Relaxed crystal structures

SrOs4As12 (Im-3), relaxed in r2SCAN:
{"group": "Im-3", "cell": {"a": 8.584}, "sites": [["Sr", "2a", 0, 0, 0], ["Os", "8c", 0.25, 0.25, 0.25], ["As", "24g", 0, 0.1496, 0.3506]]}

Ti6OsSb (Pm-3), relaxed in r2SCAN:
{"group": "Pm-3", "cell": {"a": 5.103}, "sites": [["Os", "1a", 0, 0, 0], ["Sb", "1b", 0.5, 0.5, 0.5], ["Ti", "6f", 0.2358, 0, 0.5]]}

Ti3Os (Pm-3n), relaxed in r2SCAN:
{"group": "Pm-3n", "cell": {"a": 4.999}, "sites": [["Os", "2a", 0, 0, 0], ["Ti", "6c", 0.25, 0, 0.5]]}

Ti14OsSb (Pm-3m), relaxed in r2SCAN:
{"group": "Pm-3m", "cell": {"a": 6.516}, "sites": [["Os", "1a", 0, 0, 0], ["Sb", "1b", 0.5, 0.5, 0.5], ["Ti", "3c", 0, 0.5, 0.5], ["Ti", "3d", 0.5, 0, 0], ["Ti", "8g", 0.2354, 0.2354, 0.2354]]}

Ti5OsSb (R3m), relaxed in r2SCAN:
{"group": "R3m", "cell": {"a": 4.536, "c": 19.687}, "sites": [["Os", "3a", 0, 0, 0], ["Ti", "3a", 0, 0, 0.1466], ["Ti", "3a", 0, 0, 0.2896], ["Sb", "3a", 0, 0, 0.4361], ["Ti", "3a", 0, 0, 0.5783], ["Ti", "3a", 0, 0, 0.7109], ["Ti", "3a", 0, 0, 0.8658]]}

Ti6OsSb (P4/mmm), relaxed in r2SCAN:
{"group": "P4/mmm", "cell": {"a": 4.554, "c": 6.463}, "sites": [["Os", "1a", 0, 0, 0], ["Sb", "1d", 0.5, 0.5, 0.5], ["Ti", "1b", 0, 0, 0.5], ["Ti", "1c", 0.5, 0.5, 0], ["Ti", "4i", 0, 0.5, 0.2302]]}

V14OsSb (Pm-3m), relaxed in r2SCAN:
{"group": "Pm-3m", "cell": {"a": 6.035}, "sites": [["Os", "1a", 0, 0, 0], ["Sb", "1b", 0.5, 0.5, 0.5], ["V", "3c", 0, 0.5, 0.5], ["V", "3d", 0.5, 0, 0], ["V", "8g", 0.2427, 0.2427, 0.2427]]}

V14OsSb (R-3m), relaxed in r2SCAN:
{"group": "R-3m", "cell": {"a": 4.303, "c": 40.999}, "sites": [["Os", "3a", 0, 0, 0], ["Sb", "3b", 0, 0, 0.5], ["V", "6c", 0, 0, 0.0616], ["V", "6c", 0, 0, 0.1244], ["V", "6c", 0, 0, 0.1929], ["V", "6c", 0, 0, 0.2523], ["V", "6c", 0, 0, 0.3134], ["V", "6c", 0, 0, 0.3748], ["V", "6c", 0, 0, 0.4337]]}

Zr14OsSb (R-3m), relaxed in r2SCAN:
{"group": "R-3m", "cell": {"a": 4.982, "c": 49.79}, "sites": [["Os", "3a", 0, 0, 0], ["Sb", "3b", 0, 0, 0.5], ["Zr", "6c", 0, 0, 0.0535], ["Zr", "6c", 0, 0, 0.1166], ["Zr", "6c", 0, 0, 0.1874], ["Zr", "6c", 0, 0, 0.2514], ["Zr", "6c", 0, 0, 0.3156], ["Zr", "6c", 0, 0, 0.38], ["Zr", "6c", 0, 0, 0.4428]]}

V14OsSb (Pm-3m), relaxed in PBEsol:
{"group": "Pm-3m", "cell": {"a": 5.989}, "sites": [["Os", "1a", 0, 0, 0], ["Sb", "1b", 0.5, 0.5, 0.5], ["V", "3c", 0, 0.5, 0.5], ["V", "3d", 0.5, 0, 0], ["V", "8g", 0.2433, 0.2433, 0.2433]]}

SrOsB4 (Cmmm), relaxed in r2SCAN:
{"group": "Cmmm", "cell": {"a": 7.561, "b": 9.652, "c": 3.614}, "sites": [["Sr", "4i", 0, 0.3033, 0], ["Os", "4g", 0.1701, 0, 0], ["B", "4h", 0.3606, 0, 0.5], ["B", "4j", 0, 0.0895, 0.5], ["B", "8q", 0.2176, 0.1543, 0.5]]}

V14OsSb (C2/m), relaxed in r2SCAN:
{"group": "C2/m", "cell": {"a": 10.055, "b": 8.511, "c": 6.601, "beta": 128.89}, "sites": [["Os", "2a", 0, 0, 0], ["Sb", "2b", 0, 0.5, 0], ["V", "4i", 0.1233, 0, 0.747], ["V", "4i", 0.2371, 0, 0.4831], ["V", "4i", 0.3751, 0, 0.2597], ["V", "8j", 0.1963, 0.2405, 0.1323], ["V", "8j", 0.0612, 0.2516, 0.3768]]}

Co3OsSb12 (R-3), relaxed in r2SCAN:
{"group": "R-3", "cell": {"a": 12.955, "c": 7.873}, "sites": [["Os", "3b", 0, 0, 0.5], ["Co", "9d", 0.5, 0, 0.5], ["Sb", "18f", 0.1682, 0.1743, 0.3245], ["Sb", "18f", 0.0578, 0.2752, 0.1161]]}
